Relaxed structures from a DFT study of Sn(iPr)(NMe2)3 adsorbed on bare Cu(111)

They can include metastable forms and reference structures, such as a clean host or a free molecule. Learned potentials proposed many of the starting structures, and made any amorphous part.

A slab (C9Cu108H25N3Sn), relaxed in r2SCAN+rVV10 with the first 54 atoms held:
146
Lattice="13.0813 0 0 -6.5407 11.3288 0 0 0 30" pbc="T T F"
Cu 2.907 0 5
Cu 7.267 0 5
Cu 11.628 0 5
Cu 0.727 1.259 5
Cu 5.087 1.259 5
Cu 9.448 1.259 5
Cu -1.454 2.518 5
Cu 2.907 2.518 5
Cu 7.267 2.518 5
Cu 0.727 3.776 5
Cu 5.087 3.776 5
Cu 9.448 3.776 5
Cu -1.454 5.035 5
Cu 2.907 5.035 5
Cu 7.267 5.035 5
Cu -3.634 6.294 5
Cu 0.727 6.294 5
Cu 5.087 6.294 5
Cu -1.454 7.553 5
Cu 2.907 7.553 5
Cu 7.267 7.553 5
Cu -3.634 8.811 5
Cu 0.727 8.811 5
Cu 5.087 8.811 5
Cu -5.814 10.07 5
Cu -1.454 10.07 5
Cu 2.907 10.07 5
Cu 1.454 0 7.056
Cu 5.814 0 7.056
Cu 10.174 0 7.056
Cu -0.727 1.259 7.056
Cu 3.634 1.259 7.056
Cu 7.994 1.259 7.056
Cu 1.454 2.518 7.056
Cu 5.814 2.518 7.056
Cu 10.174 2.518 7.056
Cu -0.727 3.776 7.056
Cu 3.634 3.776 7.056
Cu 7.994 3.776 7.056
Cu -2.907 5.035 7.056
Cu 1.454 5.035 7.056
Cu 5.814 5.035 7.056
Cu -0.727 6.294 7.056
Cu 3.634 6.294 7.056
Cu 7.994 6.294 7.056
Cu -2.907 7.553 7.056
Cu 1.454 7.553 7.056
Cu 5.814 7.553 7.056
Cu -5.087 8.811 7.056
Cu -0.727 8.811 7.056
Cu 3.634 8.811 7.056
Cu -2.907 10.07 7.056
Cu 1.454 10.07 7.056
Cu 5.814 10.07 7.056
Cu 2.171 1.25 9.09
Cu 6.529 1.245 9.093
Cu 10.903 1.262 9.135
Cu -0.032 2.511 9.134
Cu 4.351 2.507 9.096
Cu 8.713 2.502 9.09
Cu 10.912 3.744 9.131
Cu 2.155 3.76 9.102
Cu 6.533 3.765 9.092
Cu 0.007 5.047 9.122
Cu 4.352 5.021 9.088
Cu 8.717 5.024 9.088
Cu -2.183 6.265 9.099
Cu 2.151 6.278 9.133
Cu 6.538 6.281 9.093
Cu 0 7.519 9.135
Cu 4.353 7.534 9.09
Cu 8.716 7.54 9.097
Cu -2.187 8.797 9.089
Cu 2.17 8.794 9.09
Cu 6.533 8.795 9.092
Cu -4.365 10.058 9.093
Cu -0.013 10.054 9.089
Cu 4.351 10.056 9.089
Cu -2.19 11.321 9.092
Cu 2.172 11.313 9.089
Cu 6.533 11.316 9.091
Cu 0.745 1.22 11.105
Cu 5.069 1.242 11.138
Cu 9.399 1.222 11.112
Cu 2.896 2.495 11.129
Cu 7.238 2.5 11.126
Cu 5.082 3.754 11.134
Cu 9.401 3.768 11.101
Cu -1.466 5.017 11.142
Cu 2.928 5 11.104
Cu 7.248 5.018 11.133
Cu 5.088 6.273 11.125
Cu 9.431 6.273 11.132
Cu -1.498 7.547 11.109
Cu 7.26 7.529 11.137
Cu 2.928 7.557 11.114
Cu -3.651 8.795 11.137
Cu 0.72 8.835 11.111
Cu 5.088 8.783 11.134
Cu 7.267 10.034 11.122
Cu -1.474 10.061 11.121
Cu 2.896 10.051 11.129
Cu -3.639 11.306 11.137
Cu 0.7 11.317 11.133
Cu 5.079 11.269 11.11
Cu 0.706 3.763 11.154
Cu 11.585 2.456 11.343
Cu 0.749 6.32 11.334
N 11.508 2.217 13.325
N 0.802 6.455 13.351
H 11.957 0.133 13.462
H 0.28 1.225 13.532
H 9.658 1.178 13.549
H 2.587 3.529 13.453
H 0.541 8.563 13.49
H 9.544 2.946 13.608
Sn -0.418 4.437 13.556
H 2.737 5.62 13.563
H -0.955 7.615 13.577
H 9.41 5.152 13.669
H 2.671 7.379 13.741
C 12.312 1.116 13.831
C 10.172 2.097 13.891
C 0.1 7.623 13.873
C 2.133 6.44 13.955
H -2.981 6.717 14.066
H 2.341 2.038 14.364
C 2.295 3.141 14.435
C -3.201 5.726 14.474
N 0.997 3.621 14.83
H 12.273 1.069 14.928
H 10.209 2.039 14.99
C -1.961 5.052 15.035
H 2.071 6.324 15.047
H 0.16 7.668 14.967
H 3.071 3.449 15.154
H 9.128 5.861 15.261
H -2.243 4.054 15.38
H -1.437 6.905 16.035
H 0.768 1.953 16.122
C 0.604 3.042 16.095
C -1.398 5.832 16.222
H -0.448 3.223 16.318
H -0.368 5.572 16.471
H 1.194 3.47 16.921
H -2.01 5.644 17.112

A slab (C9Cu108H25N3Sn), relaxed in r2SCAN+rVV10 with the first 54 atoms held:
146
Lattice="13.0813 0 0 -6.5407 11.3288 0 0 0 30" pbc="T T F"
Cu 2.907 0 5
Cu 7.267 0 5
Cu 11.628 0 5
Cu 0.727 1.259 5
Cu 5.087 1.259 5
Cu 9.448 1.259 5
Cu -1.454 2.518 5
Cu 2.907 2.518 5
Cu 7.267 2.518 5
Cu 0.727 3.776 5
Cu 5.087 3.776 5
Cu 9.448 3.776 5
Cu -1.454 5.035 5
Cu 2.907 5.035 5
Cu 7.267 5.035 5
Cu -3.634 6.294 5
Cu 0.727 6.294 5
Cu 5.087 6.294 5
Cu -1.454 7.553 5
Cu 2.907 7.553 5
Cu 7.267 7.553 5
Cu -3.634 8.811 5
Cu 0.727 8.811 5
Cu 5.087 8.811 5
Cu -5.814 10.07 5
Cu -1.454 10.07 5
Cu 2.907 10.07 5
Cu 1.454 0 7.056
Cu 5.814 0 7.056
Cu 10.174 0 7.056
Cu -0.727 1.259 7.056
Cu 3.634 1.259 7.056
Cu 7.994 1.259 7.056
Cu 1.454 2.518 7.056
Cu 5.814 2.518 7.056
Cu 10.174 2.518 7.056
Cu -0.727 3.776 7.056
Cu 3.634 3.776 7.056
Cu 7.994 3.776 7.056
Cu -2.907 5.035 7.056
Cu 1.454 5.035 7.056
Cu 5.814 5.035 7.056
Cu -0.727 6.294 7.056
Cu 3.634 6.294 7.056
Cu 7.994 6.294 7.056
Cu -2.907 7.553 7.056
Cu 1.454 7.553 7.056
Cu 5.814 7.553 7.056
Cu -5.087 8.811 7.056
Cu -0.727 8.811 7.056
Cu 3.634 8.811 7.056
Cu -2.907 10.07 7.056
Cu 1.454 10.07 7.056
Cu 5.814 10.07 7.056
Cu 2.174 1.248 9.096
Cu 6.532 1.241 9.086
Cu 10.894 1.244 9.084
Cu -0.003 2.509 9.088
Cu 4.353 2.502 9.096
Cu 8.722 2.529 9.131
Cu 2.175 3.764 9.097
Cu 6.537 3.767 9.085
Cu 10.869 3.76 9.134
Cu -0.011 5.022 9.089
Cu 4.353 5.021 9.095
Cu -2.213 6.284 9.135
Cu 2.175 6.278 9.097
Cu 6.537 6.273 9.086
Cu -0.004 7.534 9.089
Cu 4.352 7.54 9.095
Cu 8.723 7.517 9.129
Cu -2.187 8.8 9.086
Cu 2.171 8.794 9.095
Cu 6.533 8.801 9.087
Cu -0.01 10.049 9.091
Cu -4.374 10.062 9.084
Cu 4.351 10.056 9.094
Cu -2.189 11.316 9.096
Cu 2.165 11.31 9.081
Cu 6.532 11.322 9.091
Cu 8.749 5.022 9.222
Cu 0.723 1.237 11.137
Cu 5.068 1.237 11.142
Cu 9.441 1.192 11.081
Cu 2.895 2.501 11.141
Cu 7.221 2.489 11.096
Cu 11.641 2.473 11.098
Cu 0.721 3.758 11.131
Cu 5.062 3.752 11.129
Cu -1.451 5.016 11.106
Cu 2.893 5.014 11.141
Cu 7.229 5.012 11.129
Cu 0.72 6.273 11.133
Cu 5.063 6.276 11.125
Cu 2.892 7.529 11.138
Cu 7.218 7.54 11.095
Cu -1.441 7.559 11.102
Cu -3.639 8.839 11.088
Cu 0.722 8.793 11.139
Cu 5.065 8.796 11.137
Cu 2.892 10.036 11.133
Cu -1.461 10.061 11.137
Cu 7.249 10.058 11.119
Cu -3.646 11.323 11.137
Cu 0.707 11.3 11.119
Cu 5.079 11.299 11.132
Cu 9.434 3.711 11.398
Cu 9.424 6.324 11.394
H 6.161 4.276 13.43
H 9.186 1.226 13.496
H 11.313 2.234 13.501
N -3.634 6.677 13.504
H 7.707 2.184 13.583
N 9.509 3.317 13.559
H -1.836 7.771 13.598
H 7.641 7.802 13.584
H -3.962 8.77 13.581
H -1.623 6.027 13.744
H 5.741 6.678 13.693
H -1.559 3.956 13.818
C 8.736 2.121 13.948
C 10.886 3.098 14.032
C -2.268 6.858 14.031
C -4.416 7.845 13.962
C 6.337 4.708 14.425
Sn 8.512 4.983 14.394
H 4.475 5.766 14.495
C 5.544 6.003 14.531
H 8.733 1.98 15.039
H 10.913 2.87 15.105
H -2.27 6.968 15.122
H -4.434 7.908 15.062
H 6.432 2.733 15.381
H 4.848 3.498 15.366
C 5.92 3.689 15.482
H 5.732 6.544 15.461
H -1.909 4.744 16.099
N 9.111 5.125 16.34
H 6.081 4.051 16.499
C -2.628 5.013 16.869
H 7.208 5.823 16.916
C 8.203 5.663 17.332
H -2.291 5.963 17.313
H 10.507 4.251 17.661
H 8.556 6.631 17.72
H 8.098 4.987 18.194

A slab (C9Cu108H25N3Sn), relaxed in r2SCAN+rVV10 with the first 54 atoms held:
146
Lattice="13.0813 0 0 -6.5407 11.3288 0 0 0 30" pbc="T T F"
Cu 2.907 0 5
Cu 7.267 0 5
Cu 11.628 0 5
Cu 0.727 1.259 5
Cu 5.087 1.259 5
Cu 9.448 1.259 5
Cu -1.454 2.518 5
Cu 2.907 2.518 5
Cu 7.267 2.518 5
Cu 0.727 3.776 5
Cu 5.087 3.776 5
Cu 9.448 3.776 5
Cu -1.454 5.035 5
Cu 2.907 5.035 5
Cu 7.267 5.035 5
Cu -3.634 6.294 5
Cu 0.727 6.294 5
Cu 5.087 6.294 5
Cu -1.454 7.553 5
Cu 2.907 7.553 5
Cu 7.267 7.553 5
Cu -3.634 8.811 5
Cu 0.727 8.811 5
Cu 5.087 8.811 5
Cu -5.814 10.07 5
Cu -1.454 10.07 5
Cu 2.907 10.07 5
Cu 1.454 0 7.056
Cu 5.814 0 7.056
Cu 10.174 0 7.056
Cu -0.727 1.259 7.056
Cu 3.634 1.259 7.056
Cu 7.994 1.259 7.056
Cu 1.454 2.518 7.056
Cu 5.814 2.518 7.056
Cu 10.174 2.518 7.056
Cu -0.727 3.776 7.056
Cu 3.634 3.776 7.056
Cu 7.994 3.776 7.056
Cu -2.907 5.035 7.056
Cu 1.454 5.035 7.056
Cu 5.814 5.035 7.056
Cu -0.727 6.294 7.056
Cu 3.634 6.294 7.056
Cu 7.994 6.294 7.056
Cu -2.907 7.553 7.056
Cu 1.454 7.553 7.056
Cu 5.814 7.553 7.056
Cu -5.087 8.811 7.056
Cu -0.727 8.811 7.056
Cu 3.634 8.811 7.056
Cu -2.907 10.07 7.056
Cu 1.454 10.07 7.056
Cu 5.814 10.07 7.056
Cu 10.894 1.247 9.099
Cu 2.187 1.27 9.131
Cu 6.546 1.251 9.096
Cu -0.011 2.501 9.096
Cu 4.353 2.513 9.137
Cu 8.71 2.51 9.084
Cu 2.182 3.751 9.112
Cu 6.506 3.755 9.137
Cu 10.882 3.759 9.103
Cu -0.004 5.024 9.08
Cu 4.368 5 9.132
Cu 8.72 5.044 9.112
Cu -2.208 6.278 9.131
Cu 2.178 6.286 9.078
Cu 6.537 6.27 9.096
Cu -0.008 7.543 9.085
Cu 4.356 7.538 9.094
Cu 8.724 7.517 9.137
Cu -2.19 8.797 9.085
Cu 2.172 8.803 9.093
Cu 6.533 8.796 9.091
Cu -4.378 10.055 9.082
Cu -0.005 10.058 9.094
Cu 4.355 10.057 9.097
Cu -2.194 11.313 9.082
Cu 2.178 11.314 9.091
Cu 6.535 11.319 9.092
Cu 0.707 1.235 11.135
Cu 5.126 1.168 11.073
Cu 9.444 1.222 11.126
Cu 11.611 2.489 11.146
Cu 9.425 3.749 11.117
Cu 0.7 3.754 11.113
Cu -1.438 4.997 11.101
Cu 7.235 5.008 11.131
Cu 2.857 5.08 11.081
Cu 0.709 6.289 11.112
Cu 5.078 6.29 11.128
Cu 7.239 7.542 11.113
Cu -1.431 7.559 11.107
Cu 2.9 7.554 11.131
Cu -3.635 8.824 11.11
Cu 0.731 8.797 11.14
Cu 5.077 8.798 11.139
Cu -1.451 10.033 11.127
Cu 2.907 10.048 11.139
Cu 7.254 10.052 11.13
Cu -3.649 11.289 11.114
Cu 0.745 11.295 11.139
Cu 5.084 11.303 11.136
Cu 7.278 2.487 11.152
Cu 2.885 2.475 11.251
Cu -3.596 6.321 11.345
Cu 5.061 3.739 11.354
N 3.91 3.055 12.874
H 5.002 1.242 13.177
H 2.894 4.9 13.216
H 10.879 2.175 13.355
Sn 8.368 4.554 13.449
N -3.464 6.344 13.444
H -1.57 5.408 13.521
H 5.481 6.147 13.635
H 7.975 7.661 13.624
C 4.371 1.956 13.726
C 3.185 3.981 13.746
H 8.569 1.286 13.758
H -3.523 8.416 13.825
H -1.555 7.137 13.863
C -2.124 6.21 14.017
C -4.109 7.513 14.046
H 2.269 3.524 14.145
H 3.528 1.394 14.15
C 10.743 2.71 14.33
H -1.665 3.565 14.331
H 4.976 2.337 14.563
N 9.379 3.093 14.58
H 3.812 4.285 14.595
C 8.553 1.903 14.681
C 5.86 6.12 14.664
H 6.16 4.012 14.78
H 7.51 2.158 14.888
C 6.755 4.921 14.927
H 6.371 7.064 14.854
H 11.077 2.006 15.103
H -2.161 6.002 15.096
H -4.193 7.419 15.138
H 4.99 6.092 15.33
H 8.915 1.265 15.497
C 7.324 4.931 16.341
H 7.946 4.059 16.545
H 7.935 5.82 16.517
H 6.508 4.954 17.073

The free adsorbate (C9H25N3Sn), relaxed in r2SCAN+rVV10:
38
C9H25N3Sn
Sn -0.063 -0.077 0.066
C -0.899 1.748 2.349
C -1.57 0.805 1.353
C -2.604 1.53 0.496
H -0.389 2.566 1.834
H -1.645 2.199 3.012
H -0.16 1.241 2.972
H -2.053 -0.014 1.894
H -2.143 2.34 -0.075
H -3.38 1.979 1.126
H -3.095 0.865 -0.217
C 0.411 1.742 -2.304
N 1.011 1.171 -1.118
C 2.025 2.024 -0.536
H -0.028 2.738 -2.126
H 1.164 1.863 -3.096
H -0.375 1.089 -2.687
H 1.647 3.029 -0.285
H 2.425 1.575 0.375
H 2.86 2.163 -1.238
C 2.589 -1.434 0.523
N 1.432 -0.884 1.201
C 1.082 -1.64 2.384
H 2.461 -2.492 0.239
H 3.474 -1.379 1.173
H 2.805 -0.864 -0.383
H 0.194 -1.221 2.864
H 1.899 -1.604 3.118
H 0.882 -2.705 2.178
C -0.114 -1.884 -2.342
N -0.956 -1.252 -1.346
C -2.068 -2.093 -0.958
H 0.731 -1.239 -2.59
H -0.683 -2.061 -3.265
H 0.285 -2.859 -2.016
H -1.757 -3.076 -0.565
H -2.675 -1.605 -0.192
H -2.721 -2.286 -1.82

A slab (C9Cu108H25N3Sn), relaxed in rev-vdW-DF2 with the first 54 atoms held:
146
Lattice="13.2553 0 0 -6.6277 11.4794 0 0 0 30.399" pbc="T T F"
Cu 2.946 0 5.066
Cu 7.364 0 5.066
Cu 11.783 0 5.066
Cu 0.737 1.276 5.066
Cu 5.155 1.276 5.066
Cu 9.574 1.276 5.066
Cu -1.473 2.551 5.066
Cu 2.946 2.551 5.066
Cu 7.364 2.551 5.066
Cu 0.737 3.826 5.066
Cu 5.155 3.826 5.066
Cu 9.574 3.826 5.066
Cu -1.473 5.102 5.066
Cu 2.946 5.102 5.066
Cu 7.364 5.102 5.066
Cu -3.682 6.378 5.066
Cu 0.737 6.378 5.066
Cu 5.155 6.378 5.066
Cu -1.473 7.654 5.066
Cu 2.946 7.654 5.066
Cu 7.364 7.654 5.066
Cu -3.682 8.928 5.066
Cu 0.737 8.928 5.066
Cu 5.155 8.928 5.066
Cu -5.891 10.204 5.066
Cu -1.473 10.204 5.066
Cu 2.946 10.204 5.066
Cu 1.473 0 7.15
Cu 5.891 0 7.15
Cu 10.309 0 7.15
Cu -0.737 1.276 7.15
Cu 3.682 1.276 7.15
Cu 8.1 1.276 7.15
Cu 1.473 2.551 7.15
Cu 5.891 2.551 7.15
Cu 10.309 2.551 7.15
Cu -0.737 3.826 7.15
Cu 3.682 3.826 7.15
Cu 8.1 3.826 7.15
Cu -2.946 5.102 7.15
Cu 1.473 5.102 7.15
Cu 5.891 5.102 7.15
Cu -0.737 6.378 7.15
Cu 3.682 6.378 7.15
Cu 8.1 6.378 7.15
Cu -2.946 7.654 7.15
Cu 1.473 7.654 7.15
Cu 5.891 7.654 7.15
Cu -5.155 8.928 7.15
Cu -0.737 8.928 7.15
Cu 3.682 8.928 7.15
Cu -2.946 10.204 7.15
Cu 1.473 10.204 7.15
Cu 5.891 10.204 7.15
Cu 2.197 1.262 9.207
Cu 6.613 1.258 9.212
Cu 4.405 2.537 9.214
Cu 8.826 2.533 9.206
Cu 2.176 3.806 9.223
Cu 6.617 3.812 9.211
Cu 4.408 5.085 9.205
Cu 8.831 5.087 9.204
Cu -2.211 6.342 9.22
Cu 6.624 6.361 9.211
Cu 4.411 7.631 9.206
Cu 8.831 7.636 9.215
Cu -2.218 8.909 9.208
Cu 2.198 8.909 9.205
Cu 6.619 8.909 9.212
Cu -4.425 10.187 9.213
Cu -0.017 10.185 9.206
Cu 4.406 10.185 9.205
Cu -2.223 11.467 9.213
Cu 2.198 11.459 9.205
Cu 6.617 11.463 9.208
Cu 11.048 1.279 9.255
Cu -0.038 2.543 9.262
Cu 11.057 3.791 9.257
Cu 0.005 5.108 9.253
Cu 2.176 6.357 9.251
Cu 0 7.612 9.255
Cu 9.517 1.229 11.25
Cu 9.521 3.813 11.244
Cu 2.963 5.057 11.246
Cu 0.747 1.229 11.252
Cu 5.131 1.252 11.287
Cu 2.927 2.521 11.274
Cu 7.331 2.527 11.274
Cu 0.707 3.804 11.323
Cu 5.145 3.796 11.283
Cu -1.484 5.079 11.306
Cu 7.341 5.079 11.282
Cu 5.152 6.35 11.272
Cu 9.556 6.35 11.275
Cu -1.516 7.64 11.256
Cu 7.355 7.623 11.285
Cu 2.968 7.656 11.251
Cu -3.701 8.904 11.287
Cu 0.728 8.949 11.251
Cu 5.154 8.894 11.284
Cu -1.496 10.186 11.273
Cu 2.932 10.181 11.279
Cu 7.359 10.164 11.274
Cu -3.693 11.45 11.288
Cu 5.142 11.411 11.252
Cu 0.705 11.462 11.283
Cu 11.724 2.477 11.516
Cu 0.767 6.404 11.502
N 11.624 2.291 13.517
N 0.864 6.507 13.537
H 12.029 0.196 13.71
H 0.211 1.263 13.743
H 2.523 3.455 13.67
H 2.773 5.582 13.703
H 0.691 8.628 13.706
H 9.748 1.287 13.768
H 9.663 3.069 13.767
Sn -0.433 4.512 13.777
H -0.852 7.736 13.799
H 9.588 5.291 13.858
H 2.784 7.351 13.911
C 12.411 1.185 14.054
C 10.281 2.213 14.084
C 2.206 6.427 14.122
C 0.212 7.697 14.085
H -2.953 6.862 14.251
H 2.267 2.014 14.68
C 2.247 3.127 14.686
C -3.2 5.872 14.669
N 0.966 3.657 15.085
H 12.373 1.171 15.161
H 10.315 2.192 15.193
H 2.154 6.295 15.22
H 0.291 7.724 15.188
C -1.981 5.186 15.269
H 3.053 3.46 15.375
H 9.283 6.032 15.445
H -2.282 4.189 15.629
H -1.395 7.057 16.222
H 0.664 2.024 16.422
C 0.562 3.128 16.37
C -1.418 5.983 16.447
H -0.48 3.377 16.611
H -0.405 5.678 16.747
H 1.198 3.542 17.182
H -2.075 5.856 17.326

A slab (C9Cu108H25N3Sn), relaxed in vdW-DF2 with the first 54 atoms held:
146
Lattice="13.7917 0 0 -6.8958 11.9439 0 0 0 31.629" pbc="T T F"
Cu 3.065 0 5.271
Cu 7.662 0 5.271
Cu 12.259 0 5.271
Cu 0.766 1.327 5.271
Cu 5.363 1.327 5.271
Cu 9.961 1.327 5.271
Cu -1.533 2.655 5.271
Cu 3.065 2.655 5.271
Cu 7.662 2.655 5.271
Cu 0.767 3.981 5.271
Cu 5.363 3.981 5.271
Cu 9.961 3.981 5.271
Cu -1.533 5.308 5.271
Cu 3.065 5.308 5.271
Cu 7.662 5.308 5.271
Cu -3.831 6.636 5.271
Cu 0.766 6.636 5.271
Cu 5.363 6.636 5.271
Cu -1.533 7.963 5.271
Cu 3.065 7.963 5.271
Cu 7.662 7.963 5.271
Cu -3.831 9.289 5.271
Cu 0.767 9.289 5.271
Cu 5.363 9.289 5.271
Cu -6.13 10.617 5.271
Cu -1.533 10.617 5.271
Cu 3.065 10.617 5.271
Cu 1.533 0 7.439
Cu 6.13 0 7.439
Cu 10.726 0 7.439
Cu -0.766 1.327 7.439
Cu 3.831 1.327 7.439
Cu 8.428 1.327 7.439
Cu 1.533 2.655 7.439
Cu 6.13 2.655 7.439
Cu 10.726 2.655 7.439
Cu -0.766 3.981 7.439
Cu 3.831 3.981 7.439
Cu 8.428 3.981 7.439
Cu -3.065 5.308 7.439
Cu 1.533 5.308 7.439
Cu 6.13 5.308 7.439
Cu -0.767 6.636 7.439
Cu 3.831 6.636 7.439
Cu 8.428 6.636 7.439
Cu -3.065 7.963 7.439
Cu 1.533 7.963 7.439
Cu 6.13 7.963 7.439
Cu -5.363 9.289 7.439
Cu -0.767 9.289 7.439
Cu 3.831 9.289 7.439
Cu -3.065 10.617 7.439
Cu 1.533 10.617 7.439
Cu 6.13 10.617 7.439
Cu 2.282 1.305 9.57
Cu 6.873 1.302 9.581
Cu 11.496 1.333 9.639
Cu 4.575 2.633 9.582
Cu 9.179 2.627 9.569
Cu 2.243 3.951 9.602
Cu 6.878 3.958 9.579
Cu 4.579 5.282 9.568
Cu 9.183 5.285 9.569
Cu -2.298 6.575 9.597
Cu 2.247 6.604 9.635
Cu 6.888 6.609 9.581
Cu -0.002 7.901 9.637
Cu 4.589 7.928 9.569
Cu 9.187 7.935 9.582
Cu -2.311 9.26 9.571
Cu 2.281 9.259 9.567
Cu 6.885 9.26 9.581
Cu -4.608 10.59 9.581
Cu -0.027 10.592 9.568
Cu 4.577 10.586 9.567
Cu -2.319 11.923 9.581
Cu 2.281 11.91 9.566
Cu 6.88 11.919 9.572
Cu -0.05 2.645 9.657
Cu 11.508 3.933 9.653
Cu -0.002 5.303 9.654
Cu 0.777 1.256 11.696
Cu 5.324 1.292 11.749
Cu 9.87 1.255 11.687
Cu 3.033 2.609 11.731
Cu 7.614 2.618 11.736
Cu 5.344 3.935 11.744
Cu 9.887 3.953 11.691
Cu 3.082 5.245 11.69
Cu 7.628 5.271 11.745
Cu 5.355 6.59 11.731
Cu 9.936 6.588 11.731
Cu -1.594 7.939 11.699
Cu 7.65 7.913 11.747
Cu 3.101 7.967 11.692
Cu -3.86 9.25 11.747
Cu 5.366 9.235 11.745
Cu 0.752 9.322 11.688
Cu -1.568 10.585 11.731
Cu 3.044 10.582 11.737
Cu 7.654 10.559 11.735
Cu 5.345 11.834 11.689
Cu -3.849 11.898 11.75
Cu 0.714 11.918 11.744
Cu 0.717 3.948 11.827
Cu -1.546 5.264 11.809
Cu 0.822 6.702 12.048
Cu 12.155 2.503 12.073
N 12.101 2.385 14.137
N 0.862 6.752 14.148
H 2.795 5.867 14.338
H 12.498 0.288 14.402
H 0.143 1.329 14.372
H 10.135 3.165 14.39
H 2.57 3.7 14.396
H -0.874 7.967 14.407
H 0.648 8.872 14.371
H 10.217 1.397 14.461
Sn -0.451 4.676 14.461
H 10.075 5.449 14.59
H 2.775 7.623 14.552
C 12.896 1.27 14.704
C 10.745 2.326 14.732
C 0.175 7.94 14.715
C 2.22 6.695 14.753
H -3.007 7.019 14.957
H 2.276 2.202 15.286
C 2.286 3.303 15.37
C -3.26 6.044 15.384
H 12.88 1.3 15.801
H 10.797 2.355 15.83
N 1.002 3.848 15.814
H 2.159 6.561 15.841
H 0.224 7.937 15.81
C -2.037 5.36 16.011
H 3.083 3.564 16.085
H 9.761 6.216 16.148
H -2.33 4.372 16.373
H -1.395 7.232 16.944
H 0.667 2.151 17.084
C 0.598 3.25 17.091
C -1.474 6.173 17.193
H -0.424 3.519 17.356
H -0.494 5.832 17.529
H 1.256 3.607 17.9
H -2.161 6.096 18.047

The free adsorbate (C9H25N3Sn), relaxed in rev-vdW-DF2:
38
C9H25N3Sn
Sn -0.088 -0.05 0.053
C -2.373 1.253 -1.51
C -1.904 -0.16 -1.161
C -1.636 -1.002 -2.409
H -1.621 1.785 -2.114
H -3.301 1.214 -2.107
H -2.573 1.864 -0.618
H -2.665 -0.658 -0.536
H -0.861 -0.543 -3.042
H -2.551 -1.083 -3.022
H -1.303 -2.022 -2.166
C 2.28 0.116 -1.831
N 1.563 0.825 -0.787
C 1.577 2.265 -0.973
H 1.903 0.345 -2.853
H 3.352 0.393 -1.816
H 2.209 -0.97 -1.678
H 1.171 2.582 -1.96
H 0.987 2.761 -0.189
H 2.614 2.65 -0.915
C 0.744 1.446 2.548
N -0.385 1.202 1.666
C -1.639 1.107 2.39
H 0.854 0.676 3.343
H 0.627 2.423 3.056
H 1.681 1.476 1.973
H -2.475 0.906 1.703
H -1.858 2.063 2.905
H -1.643 0.313 3.17
C 1.893 -2.058 1.148
N 0.646 -1.945 0.41
C -0.295 -2.995 0.756
H 2.405 -3.005 0.89
H 1.752 -2.054 2.251
H 2.568 -1.229 0.89
H -1.235 -2.879 0.196
H 0.124 -3.986 0.496
H -0.547 -3.026 1.839

The free adsorbate (C9H25N3Sn), relaxed in vdW-DF2:
38
C9H25N3Sn
Sn -0.068 -0.045 0.057
C -2.404 1.27 -1.546
C -1.925 -0.153 -1.198
C -1.658 -1.005 -2.454
H -1.661 1.806 -2.144
H -3.327 1.224 -2.138
H -2.608 1.869 -0.656
H -2.673 -0.648 -0.572
H -0.888 -0.554 -3.086
H -2.57 -1.084 -3.058
H -1.333 -2.018 -2.207
C 2.309 0.132 -1.879
N 1.625 0.847 -0.789
C 1.6 2.301 -1.012
H 1.867 0.329 -2.871
H 3.361 0.446 -1.927
H 2.284 -0.944 -1.702
H 1.129 2.585 -1.97
H 1.06 2.8 -0.207
H 2.627 2.693 -1.029
C 0.752 1.45 2.616
N -0.384 1.239 1.701
C -1.656 1.118 2.43
H 0.857 0.651 3.37
H 0.62 2.395 3.16
H 1.684 1.511 2.053
H -2.483 0.956 1.735
H -1.861 2.048 2.978
H -1.665 0.298 3.168
C 1.915 -2.099 1.198
N 0.673 -1.988 0.414
C -0.296 -3.034 0.776
H 2.406 -3.058 0.982
H 1.746 -2.056 2.288
H 2.605 -1.298 0.928
H -1.212 -2.93 0.189
H 0.126 -4.025 0.558
H -0.573 -3.027 1.844
